Relaxed structures: P4mm PbTiO3(100) on I41/a BaWO4(001)

2 cells of PbTiO3(100) on 1 of BaWO4(001), with [01-1] along [100]; the film is strained by +1.8% and −4.0% in the plane and +0.9% along its normal. The learned potential PET-MAD placed the film on the substrate, for up to three pairs of terminations. DFT then relaxed up to 6 Å on each side of the interface, with the rest of the substrate held and the rest of the film rigid, and the same atoms of each slab alone.

The strained slab of P4mm PbTiO3(100) alone (30 O, 10 Pb and 10 Ti atoms), relaxed in r2SCAN+rVV10:
50
Lattice="5.609 0 0 0 5.609 0 0 0 30.72" pbc="T T F"
O 2.277 0.273 6.571
O 5.077 0.272 6.575
O 2.273 3.076 6.576
O 5.081 3.077 6.571
Ti 0.866 1.892 6.703
Ti 3.671 4.696 6.702
Pb 3.66 1.942 8.367
Pb 0.855 4.746 8.366
O 0.876 1.681 8.515
O 3.681 4.485 8.515
O 2.275 0.285 10.478
O 5.099 0.278 10.499
Ti 0.85 1.919 10.519
O 2.294 3.083 10.5
O 5.08 3.09 10.478
Ti 3.654 4.723 10.518
O 0.915 1.643 12.441
Pb 3.572 2.035 12.441
O 3.72 4.447 12.441
Pb 0.768 4.839 12.441
O 2.265 0.252 14.406
O 5.126 0.253 14.404
Ti 0.838 1.91 14.402
O 2.321 3.058 14.404
O 5.07 3.056 14.406
Ti 3.642 4.715 14.402
O 0.915 1.643 16.37
Pb 3.572 2.035 16.371
O 3.72 4.447 16.37
Pb 0.768 4.839 16.371
O 2.265 0.252 18.336
O 5.126 0.253 18.334
Ti 0.838 1.91 18.332
O 2.321 3.058 18.334
O 5.07 3.056 18.336
Ti 3.642 4.715 18.332
O 0.897 1.633 20.277
Pb 3.618 2.046 20.25
O 3.701 4.437 20.277
Pb 0.814 4.851 20.25
O 2.231 0.244 22.273
O 5.141 0.243 22.279
Ti 0.838 1.896 22.3
O 2.336 3.047 22.279
O 5.035 3.048 22.273
Ti 3.643 4.7 22.3
Pb 3.571 2.171 24.11
Pb 0.767 4.976 24.11
O 0.917 1.63 24.154
O 3.722 4.435 24.154

The interface (6 Ba, 54 O, 10 Pb, 10 Ti and 6 W atoms), relaxed in r2SCAN+rVV10:
86
Lattice="5.609 0 0 0 5.609 0 0 0 51.2" pbc="T T F"
O 4.385 2.014 6.872
O 1.208 3.602 6.872
Ba 2.805 5.607 7.793
W 5.605 2.802 7.877
O 0.81 1.493 8.812
O 4.795 4.106 8.823
O 3.533 1.507 9.948
O 2.076 4.098 9.947
Ba 0.001 0 10.934
W 2.805 2.803 10.936
O 1.509 2.088 11.934
O 4.1 3.521 11.934
O 4.1 0.717 13.074
O 1.509 4.892 13.074
W 2.804 0 14.074
Ba 0 2.804 14.074
O 2.088 1.295 15.074
O 3.521 4.314 15.074
O 4.892 1.295 16.214
O 0.717 4.314 16.214
W 0 0 17.214
Ba 2.804 2.804 17.214
O 1.295 0.717 18.214
O 4.314 4.892 18.214
O 4.314 2.088 19.354
O 1.295 3.521 19.354
Ba 2.792 5.608 20.328
W 5.604 2.816 20.358
O 4.893 4.125 21.346
O 0.76 1.562 21.375
O 3.642 1.554 22.316
O 2.035 4.185 22.521
W 2.873 2.817 23.325
Ba 5.605 0.068 23.592
O 4.191 3.497 24.3
O 1.711 1.969 24.354
O 5.491 5.516 26.603
Pb 5.339 3.15 26.681
Pb 2.647 0.474 26.763
O 2.982 2.75 26.773
Ti 5.527 0.153 28.524
O 1.313 1.459 28.505
O 4.044 1.218 28.613
Ti 2.731 3.022 28.592
O 4.353 4.061 28.646
O 1.481 4.328 28.558
Pb 2.692 0.31 30.603
O 2.8 2.734 30.578
Pb 5.503 3.124 30.613
O 0.016 5.552 30.57
Ti 5.545 0.204 32.523
O 1.42 1.352 32.525
O 4.168 1.35 32.527
Ti 2.741 3.009 32.523
O 1.364 4.155 32.527
O 4.224 4.156 32.525
Pb 2.671 0.329 34.492
O 2.818 2.741 34.491
Pb 5.475 3.133 34.492
O 0.013 5.546 34.491
Ti 5.545 0.204 36.453
O 1.42 1.352 36.455
O 4.168 1.35 36.457
Ti 2.741 3.009 36.453
O 1.364 4.155 36.457
O 4.224 4.156 36.455
Pb 2.671 0.329 38.421
O 2.818 2.741 38.421
Pb 5.475 3.133 38.421
O 0.013 5.546 38.421
Ti 5.556 0.208 40.341
Ti 2.751 3.013 40.341
O 1.396 1.37 40.355
O 4.175 1.376 40.375
O 1.37 4.18 40.375
O 4.201 4.175 40.355
O 2.779 2.775 42.339
O 5.584 5.58 42.339
Pb 2.763 0.253 42.481
Pb 5.567 3.057 42.481
Ti 5.575 0.189 44.154
Ti 2.77 2.993 44.154
O 1.373 1.373 44.291
O 4.183 1.372 44.294
O 1.378 4.177 44.294
O 4.177 4.178 44.291

The strained slab of P4mm PbTiO3(100) alone (30 O, 10 Pb and 10 Ti atoms), relaxed in r2SCAN+rVV10:
50
Lattice="5.609 0 0 0 5.609 0 0 0 30.72" pbc="T T F"
Pb 2.895 0.429 6.567
O 3.051 2.738 6.574
Pb 5.434 3.234 6.566
O 5.287 5.54 6.572
O 1.214 1.571 8.341
O 1.527 4.382 8.329
Ti 5.567 0.206 8.415
Ti 2.754 3.01 8.415
O 3.952 1.173 8.519
O 4.391 3.979 8.519
O 2.766 2.75 10.427
O 0.002 5.55 10.427
Pb 2.725 0.306 10.473
Pb 5.516 3.108 10.479
Ti 5.536 0.209 12.382
O 1.41 1.357 12.384
O 4.159 1.355 12.386
Ti 2.731 3.014 12.382
O 1.355 4.16 12.386
O 4.215 4.161 12.384
Pb 2.662 0.334 14.351
O 2.809 2.746 14.35
Pb 5.466 3.138 14.351
O 0.004 5.551 14.35
Ti 5.536 0.209 16.312
O 1.41 1.357 16.314
O 4.159 1.355 16.316
Ti 2.731 3.014 16.312
O 1.355 4.16 16.316
O 4.215 4.161 16.314
Pb 2.662 0.334 18.28
O 2.809 2.746 18.28
Pb 5.466 3.138 18.28
O 0.004 5.551 18.28
Ti 5.546 0.213 20.2
O 1.387 1.375 20.215
O 4.166 1.381 20.234
Ti 2.742 3.018 20.2
O 1.361 4.185 20.234
O 4.192 4.18 20.215
O 2.77 2.78 22.198
O 5.575 5.584 22.198
Pb 2.754 0.258 22.34
Pb 5.558 3.062 22.34
Ti 5.565 0.193 24.014
Ti 2.761 2.998 24.014
O 1.363 1.378 24.15
O 4.173 1.377 24.153
O 1.369 4.182 24.153
O 4.168 4.183 24.15
